Relaxed structures from a DFT study of Au at the Σ5 (210)[001] symmetric tilt grain boundary in fcc Cu

They can include metastable forms and reference structures, such as a clean host or a free molecule. Learned potentials proposed many of the starting structures, and made any amorphous part.

A slab (AuCu179), relaxed in r2SCAN with the first 30 atoms held:
180
Lattice="10.727 0 0 3.5757 7.9954 0 0 0 36.25" pbc="T T F"
Cu 2.678 0.809 16.051
Cu 6.254 0.809 16.051
Cu 9.829 0.809 16.051
Cu 4.466 4.806 16.051
Cu 8.042 4.806 16.051
Cu 11.617 4.806 16.051
Cu 4.466 2.399 16.594
Cu 8.042 2.399 16.594
Cu 11.617 2.399 16.594
Cu 6.254 6.396 16.594
Cu 9.829 6.396 16.594
Cu 13.405 6.396 16.594
Cu 2.678 3.949 17.728
Cu 6.254 3.949 17.728
Cu 9.829 3.949 17.728
Cu 4.466 7.947 17.728
Cu 8.042 7.947 17.728
Cu 11.617 7.947 17.728
Cu 4.466 2.401 18.861
Cu 8.042 2.401 18.861
Cu 11.617 2.401 18.861
Cu 6.254 6.399 18.861
Cu 9.829 6.399 18.861
Cu 13.405 6.399 18.861
Cu 2.678 0.811 19.405
Cu 6.254 0.811 19.405
Cu 9.829 0.811 19.405
Cu 4.466 4.809 19.405
Cu 8.042 4.809 19.405
Cu 11.617 4.809 19.405
Cu 0.888 1.622 6.491
Cu 4.463 1.622 6.491
Cu 8.039 1.622 6.491
Cu 2.676 5.62 6.491
Cu 6.251 5.62 6.49
Cu 9.827 5.62 6.491
Cu 2.675 3.204 7.164
Cu 6.251 3.204 7.164
Cu 9.827 3.203 7.164
Cu 4.463 7.201 7.164
Cu 8.039 7.201 7.164
Cu 11.614 7.201 7.164
Cu 2.676 0.788 7.913
Cu 6.251 0.788 7.913
Cu 9.827 0.788 7.913
Cu 4.463 4.786 7.913
Cu 8.039 4.786 7.913
Cu 11.615 4.786 7.913
Cu 4.463 2.422 8.768
Cu 8.039 2.422 8.768
Cu 11.615 2.422 8.768
Cu 6.251 6.42 8.768
Cu 9.827 6.42 8.768
Cu 13.403 6.42 8.768
Cu 0.888 0.018 9.56
Cu 4.464 0.018 9.56
Cu 8.04 0.018 9.561
Cu 2.676 4.016 9.56
Cu 6.252 4.015 9.561
Cu 9.828 4.015 9.561
Cu 2.677 1.607 10.351
Cu 6.253 1.607 10.351
Cu 9.828 1.607 10.351
Cu 4.465 5.605 10.351
Cu 8.04 5.605 10.351
Cu 11.616 5.605 10.351
Cu 4.465 3.206 11.158
Cu 8.041 3.206 11.158
Cu 11.617 3.207 11.158
Cu 6.253 7.204 11.158
Cu 9.829 7.204 11.158
Cu 13.405 7.204 11.158
Cu 0.89 0.812 11.952
Cu 4.465 0.812 11.953
Cu 8.041 0.812 11.952
Cu 2.678 4.81 11.952
Cu 6.253 4.81 11.952
Cu 9.829 4.81 11.952
Cu 2.677 2.417 12.757
Cu 6.253 2.417 12.757
Cu 9.829 2.417 12.757
Cu 4.465 6.415 12.757
Cu 8.041 6.415 12.757
Cu 11.617 6.415 12.757
Cu 2.677 0.018 13.565
Cu 6.253 0.018 13.564
Cu 9.829 0.018 13.564
Cu 4.465 4.016 13.565
Cu 8.041 4.016 13.564
Cu 11.616 4.016 13.564
Cu 0.889 1.602 14.327
Cu 4.465 1.602 14.327
Cu 8.041 1.602 14.327
Cu 2.677 5.6 14.327
Cu 6.253 5.6 14.327
Cu 9.829 5.6 14.327
Cu 2.678 3.241 15.162
Cu 6.254 3.241 15.162
Cu 9.83 3.241 15.162
Cu 4.466 7.239 15.162
Cu 8.042 7.239 15.162
Cu 11.617 7.239 15.163
Cu 2.678 3.24 20.293
Cu 6.253 3.24 20.294
Cu 9.829 3.24 20.294
Cu 4.466 7.238 20.293
Cu 8.042 7.238 20.293
Cu 11.617 7.238 20.295
Cu 0.89 1.601 21.134
Cu 4.465 1.601 21.134
Cu 8.041 1.602 21.133
Cu 2.677 5.599 21.131
Cu 6.253 5.599 21.132
Cu 9.829 5.599 21.132
Cu 2.676 0.018 21.884
Cu 6.252 0.018 21.885
Cu 9.828 0.018 21.885
Cu 4.464 4.015 21.886
Cu 8.04 4.015 21.884
Cu 11.616 4.014 21.885
Cu 2.676 2.416 22.703
Cu 6.251 2.416 22.702
Cu 9.828 2.417 22.703
Cu 4.463 6.414 22.701
Cu 8.039 6.415 22.7
Cu 11.615 6.415 22.703
Cu 0.889 0.808 23.509
Cu 4.462 0.808 23.509
Cu 8.039 0.809 23.506
Cu 2.675 4.808 23.504
Cu 6.251 4.806 23.506
Cu 9.828 4.807 23.505
Cu 4.463 3.208 24.294
Cu 8.039 3.209 24.289
Cu 11.616 3.209 24.294
Cu 6.251 7.207 24.289
Cu 9.825 7.207 24.291
Cu 13.404 7.208 24.291
Cu 2.675 1.605 25.106
Cu 6.249 1.605 25.102
Cu 9.828 1.605 25.102
Cu 4.463 5.603 25.099
Cu 8.039 5.603 25.098
Cu 11.614 5.605 25.101
Cu 0.889 0.002 25.91
Cu 4.46 0.003 25.909
Cu 8.037 0.004 25.902
Cu 2.675 4.002 25.901
Cu 6.25 4 25.901
Cu 9.825 4.002 25.899
Cu 4.461 2.414 26.7
Cu 8.037 2.416 26.688
Cu 11.612 2.413 26.698
Cu 6.25 6.409 26.689
Cu 9.823 6.414 26.691
Cu 13.401 6.413 26.692
Cu 2.673 0.824 27.493
Cu 6.253 0.824 27.491
Cu 9.821 0.82 27.49
Cu 4.464 4.819 27.488
Cu 8.035 4.817 27.488
Cu 11.61 4.818 27.483
Cu 2.669 3.196 28.335
Cu 6.254 3.194 28.344
Cu 9.822 3.191 28.334
Cu 4.444 7.179 28.335
Cu 8.054 7.183 28.332
Cu 11.611 7.183 28.338
Cu 0.847 1.629 29.1
Cu 4.497 1.63 29.1
Cu 8.038 1.606 29.087
Cu 2.665 5.603 29.087
Cu 6.254 5.582 29.098
Cu 9.826 5.604 29.086
Cu 6.263 0.019 29.776
Cu 9.808 0.016 29.777
Cu 4.451 4.031 29.769
Cu 8.05 4.016 29.771
Cu 11.608 4.033 29.767
Au 2.673 0.036 29.999

A slab (AuCu180), relaxed in r2SCAN with the first 30 atoms held:
181
Lattice="10.727 0 0 3.5757 7.9954 0 0 0 36.25" pbc="T T F"
Cu 2.678 0.809 16.051
Cu 6.254 0.809 16.051
Cu 9.829 0.809 16.051
Cu 4.466 4.806 16.051
Cu 8.042 4.806 16.051
Cu 11.617 4.806 16.051
Cu 4.466 2.399 16.594
Cu 8.042 2.399 16.594
Cu 11.617 2.399 16.594
Cu 6.254 6.396 16.594
Cu 9.829 6.396 16.594
Cu 13.405 6.396 16.594
Cu 2.678 3.949 17.728
Cu 6.254 3.949 17.728
Cu 9.829 3.949 17.728
Cu 4.466 7.947 17.728
Cu 8.042 7.947 17.728
Cu 11.617 7.947 17.728
Cu 4.466 2.401 18.861
Cu 8.042 2.401 18.861
Cu 11.617 2.401 18.861
Cu 6.254 6.399 18.861
Cu 9.829 6.399 18.861
Cu 13.405 6.399 18.861
Cu 2.678 0.811 19.405
Cu 6.254 0.811 19.405
Cu 9.829 0.811 19.405
Cu 4.466 4.809 19.405
Cu 8.042 4.809 19.405
Cu 11.617 4.809 19.405
Cu 0.888 1.622 6.493
Cu 4.464 1.622 6.492
Cu 8.039 1.622 6.492
Cu 2.676 5.619 6.493
Cu 6.252 5.619 6.492
Cu 9.826 5.619 6.492
Cu 2.676 3.204 7.166
Cu 6.251 3.203 7.165
Cu 9.826 3.203 7.166
Cu 4.464 7.201 7.166
Cu 8.039 7.201 7.165
Cu 11.614 7.201 7.166
Cu 2.676 0.788 7.914
Cu 6.251 0.788 7.914
Cu 9.826 0.788 7.915
Cu 4.464 4.786 7.914
Cu 8.039 4.786 7.915
Cu 11.614 4.786 7.915
Cu 4.464 2.422 8.769
Cu 8.039 2.422 8.769
Cu 11.615 2.422 8.769
Cu 6.252 6.42 8.769
Cu 9.827 6.42 8.769
Cu 13.403 6.42 8.769
Cu 0.888 0.017 9.562
Cu 4.464 0.017 9.562
Cu 8.04 0.017 9.562
Cu 2.677 4.015 9.562
Cu 6.252 4.015 9.562
Cu 9.827 4.015 9.562
Cu 2.677 1.607 10.352
Cu 6.253 1.607 10.352
Cu 9.828 1.607 10.352
Cu 4.465 5.604 10.352
Cu 8.04 5.604 10.352
Cu 11.616 5.604 10.352
Cu 4.466 3.206 11.159
Cu 8.041 3.206 11.159
Cu 11.617 3.206 11.159
Cu 6.253 7.204 11.159
Cu 9.829 7.204 11.159
Cu 13.405 7.204 11.159
Cu 0.89 0.812 11.953
Cu 4.465 0.812 11.954
Cu 8.041 0.812 11.954
Cu 2.678 4.809 11.954
Cu 6.253 4.809 11.954
Cu 9.829 4.809 11.953
Cu 2.677 2.417 12.758
Cu 6.253 2.417 12.757
Cu 9.828 2.417 12.757
Cu 4.465 6.415 12.758
Cu 8.041 6.415 12.757
Cu 11.616 6.415 12.758
Cu 2.677 0.018 13.565
Cu 6.253 0.018 13.565
Cu 9.829 0.018 13.565
Cu 4.465 4.015 13.565
Cu 8.041 4.015 13.565
Cu 11.616 4.015 13.565
Cu 0.889 1.602 14.327
Cu 4.465 1.602 14.327
Cu 8.041 1.602 14.327
Cu 2.678 5.599 14.327
Cu 6.253 5.599 14.327
Cu 9.829 5.6 14.327
Cu 2.678 3.241 15.162
Cu 6.254 3.241 15.162
Cu 9.829 3.241 15.162
Cu 4.466 7.239 15.163
Cu 8.042 7.239 15.162
Cu 11.617 7.239 15.163
Cu 2.678 3.241 20.293
Cu 6.254 3.241 20.292
Cu 9.829 3.24 20.293
Cu 4.466 7.239 20.293
Cu 8.041 7.239 20.292
Cu 11.617 7.239 20.292
Cu 0.89 1.601 21.133
Cu 4.466 1.602 21.134
Cu 8.04 1.602 21.134
Cu 2.678 5.6 21.13
Cu 6.253 5.599 21.132
Cu 9.828 5.599 21.131
Cu 2.677 0.018 21.888
Cu 6.252 0.018 21.885
Cu 9.828 0.019 21.884
Cu 4.465 4.016 21.885
Cu 8.04 4.016 21.885
Cu 11.616 4.016 21.883
Cu 2.677 2.417 22.701
Cu 6.251 2.417 22.701
Cu 9.827 2.416 22.701
Cu 4.464 6.417 22.698
Cu 8.04 6.417 22.698
Cu 11.614 6.416 22.698
Cu 0.888 0.809 23.508
Cu 4.464 0.809 23.512
Cu 8.038 0.81 23.51
Cu 2.675 4.809 23.502
Cu 6.252 4.809 23.504
Cu 9.827 4.808 23.503
Cu 4.463 3.21 24.291
Cu 8.041 3.209 24.292
Cu 11.614 3.21 24.285
Cu 6.253 7.206 24.295
Cu 9.827 7.21 24.291
Cu 13.401 7.209 24.288
Cu 2.676 1.606 25.102
Cu 6.251 1.608 25.103
Cu 9.825 1.606 25.102
Cu 4.462 5.61 25.093
Cu 8.042 5.608 25.094
Cu 11.612 5.607 25.096
Cu 0.888 0.003 25.904
Cu 4.461 0 25.913
Cu 8.037 0.006 25.909
Cu 2.67 4.004 25.891
Cu 6.252 4.006 25.892
Cu 9.828 4.004 25.897
Cu 4.456 2.411 26.697
Cu 8.042 2.412 26.702
Cu 11.612 2.414 26.683
Cu 6.251 6.405 26.702
Cu 9.828 6.417 26.695
Cu 13.396 6.417 26.686
Cu 2.675 0.818 27.494
Cu 6.246 0.82 27.487
Cu 9.826 0.822 27.496
Cu 4.447 4.825 27.474
Cu 8.051 4.827 27.482
Cu 11.612 4.82 27.483
Cu 2.666 3.196 28.322
Cu 6.246 3.236 28.263
Cu 9.835 3.195 28.335
Cu 4.462 7.176 28.332
Cu 8.018 7.174 28.346
Cu 11.628 7.189 28.337
Cu 0.889 1.607 29.082
Cu 4.4 1.626 29.131
Cu 8.092 1.627 29.134
Cu 2.674 5.604 29.081
Cu 6.238 5.596 29.113
Cu 9.832 5.58 29.095
Cu 2.641 0.006 29.784
Cu 9.857 0.007 29.781
Cu 4.44 4.028 29.786
Cu 8.041 4.028 29.789
Cu 11.627 4.019 29.768
Au 6.247 0.009 30.028
Cu 6.242 2.539 30.535

A slab (AuCu179), relaxed in r2SCAN with the first 30 atoms held:
180
Lattice="10.727 0 0 3.5757 7.9954 0 0 0 36.25" pbc="T T F"
Cu 2.678 0.809 16.051
Cu 6.254 0.809 16.051
Cu 9.829 0.809 16.051
Cu 4.466 4.806 16.051
Cu 8.042 4.806 16.051
Cu 11.617 4.806 16.051
Cu 4.466 2.399 16.594
Cu 8.042 2.399 16.594
Cu 11.617 2.399 16.594
Cu 6.254 6.396 16.594
Cu 9.829 6.396 16.594
Cu 13.405 6.396 16.594
Cu 2.678 3.949 17.728
Cu 6.254 3.949 17.728
Cu 9.829 3.949 17.728
Cu 4.466 7.947 17.728
Cu 8.042 7.947 17.728
Cu 11.617 7.947 17.728
Cu 4.466 2.401 18.861
Cu 8.042 2.401 18.861
Cu 11.617 2.401 18.861
Cu 6.254 6.399 18.861
Cu 9.829 6.399 18.861
Cu 13.405 6.399 18.861
Cu 2.678 0.811 19.405
Cu 6.254 0.811 19.405
Cu 9.829 0.811 19.405
Cu 4.466 4.809 19.405
Cu 8.042 4.809 19.405
Cu 11.617 4.809 19.405
Cu 0.994 1.556 6.443
Cu 7.945 1.557 6.443
Cu 4.45 1.629 6.484
Cu 2.698 5.644 6.488
Cu 6.241 5.614 6.482
Cu 9.813 5.749 6.461
Au 9.831 3.224 6.886
Cu 2.687 3.221 7.162
Cu 6.237 3.204 7.164
Cu 4.491 7.194 7.174
Cu 8.003 7.221 7.168
Cu 11.623 7.21 7.174
Cu 2.69 0.796 7.945
Cu 6.224 0.775 7.917
Cu 9.84 0.769 7.876
Cu 4.466 4.787 7.923
Cu 8.023 4.822 7.918
Cu 11.63 4.828 7.914
Cu 8.032 2.412 8.742
Cu 11.623 2.421 8.747
Cu 4.463 2.424 8.774
Cu 6.251 6.416 8.78
Cu 9.82 6.43 8.778
Cu 13.411 6.426 8.773
Cu 0.887 0.023 9.562
Cu 4.46 0.018 9.579
Cu 8.046 0.024 9.557
Cu 2.673 4.019 9.559
Cu 6.257 4.013 9.56
Cu 9.827 4.017 9.551
Cu 6.257 1.607 10.347
Cu 9.83 1.606 10.336
Cu 11.614 5.609 10.349
Cu 2.672 1.613 10.358
Cu 4.465 5.605 10.357
Cu 8.043 5.604 10.356
Cu 8.047 3.203 11.145
Cu 11.611 3.206 11.148
Cu 4.466 3.209 11.16
Cu 6.25 7.207 11.165
Cu 9.833 7.21 11.164
Cu 13.405 7.205 11.162
Cu 9.83 4.81 11.949
Cu 0.886 0.813 11.955
Cu 4.466 0.817 11.957
Cu 8.045 0.813 11.952
Cu 2.674 4.809 11.952
Cu 6.256 4.809 11.953
Cu 2.674 2.42 12.758
Cu 6.257 2.418 12.753
Cu 9.829 2.417 12.752
Cu 4.464 6.415 12.76
Cu 8.042 6.418 12.756
Cu 11.617 6.415 12.758
Cu 2.677 0.02 13.568
Cu 6.254 0.021 13.567
Cu 9.828 0.018 13.568
Cu 4.466 4.016 13.564
Cu 8.043 4.016 13.56
Cu 11.615 4.015 13.562
Cu 0.888 1.603 14.328
Cu 4.466 1.604 14.327
Cu 8.043 1.604 14.327
Cu 2.676 5.599 14.327
Cu 6.255 5.6 14.326
Cu 9.829 5.601 14.325
Cu 2.678 3.241 15.162
Cu 6.255 3.241 15.16
Cu 9.829 3.242 15.161
Cu 4.466 7.239 15.163
Cu 8.042 7.24 15.162
Cu 11.617 7.239 15.163
Cu 2.678 3.24 20.294
Cu 6.254 3.24 20.294
Cu 9.829 3.24 20.294
Cu 4.466 7.238 20.294
Cu 8.041 7.238 20.294
Cu 11.617 7.238 20.294
Cu 0.89 1.601 21.133
Cu 4.465 1.601 21.133
Cu 8.041 1.601 21.133
Cu 2.678 5.599 21.133
Cu 6.253 5.599 21.133
Cu 9.829 5.599 21.133
Cu 2.676 0.017 21.885
Cu 6.252 0.017 21.885
Cu 9.828 0.017 21.885
Cu 4.464 4.015 21.885
Cu 8.04 4.015 21.885
Cu 11.616 4.015 21.885
Cu 2.676 2.417 22.703
Cu 6.251 2.417 22.703
Cu 9.827 2.416 22.703
Cu 4.463 6.414 22.703
Cu 8.039 6.414 22.703
Cu 11.615 6.414 22.703
Cu 0.887 0.809 23.507
Cu 4.463 0.809 23.507
Cu 8.039 0.809 23.507
Cu 2.675 4.807 23.507
Cu 6.251 4.807 23.507
Cu 9.827 4.807 23.507
Cu 4.463 3.21 24.292
Cu 8.039 3.209 24.292
Cu 11.614 3.209 24.291
Cu 6.251 7.207 24.292
Cu 9.827 7.207 24.292
Cu 13.402 7.207 24.292
Cu 2.675 1.606 25.102
Cu 6.25 1.606 25.103
Cu 9.826 1.606 25.103
Cu 4.463 5.604 25.103
Cu 8.038 5.604 25.103
Cu 11.614 5.604 25.103
Cu 0.886 0.003 25.904
Cu 4.462 0.003 25.904
Cu 8.037 0.003 25.904
Cu 2.674 4.001 25.904
Cu 6.25 4.001 25.904
Cu 9.825 4 25.904
Cu 4.461 2.415 26.694
Cu 8.036 2.415 26.694
Cu 11.612 2.415 26.694
Cu 6.249 6.413 26.694
Cu 9.824 6.413 26.694
Cu 13.4 6.413 26.694
Cu 2.673 0.82 27.489
Cu 6.248 0.82 27.489
Cu 9.824 0.82 27.489
Cu 4.46 4.817 27.489
Cu 8.036 4.817 27.489
Cu 11.612 4.817 27.489
Cu 2.672 3.185 28.343
Cu 6.248 3.184 28.343
Cu 9.823 3.185 28.343
Cu 4.46 7.182 28.343
Cu 8.036 7.182 28.343
Cu 11.611 7.183 28.343
Cu 0.885 1.603 29.088
Cu 4.46 1.603 29.088
Cu 8.036 1.603 29.088
Cu 2.672 5.601 29.088
Cu 6.248 5.601 29.088
Cu 9.823 5.601 29.088
Cu 2.672 0.022 29.767
Cu 6.248 0.022 29.767
Cu 9.823 0.022 29.767
Cu 4.46 4.02 29.767
Cu 8.036 4.02 29.767
Cu 11.611 4.02 29.767
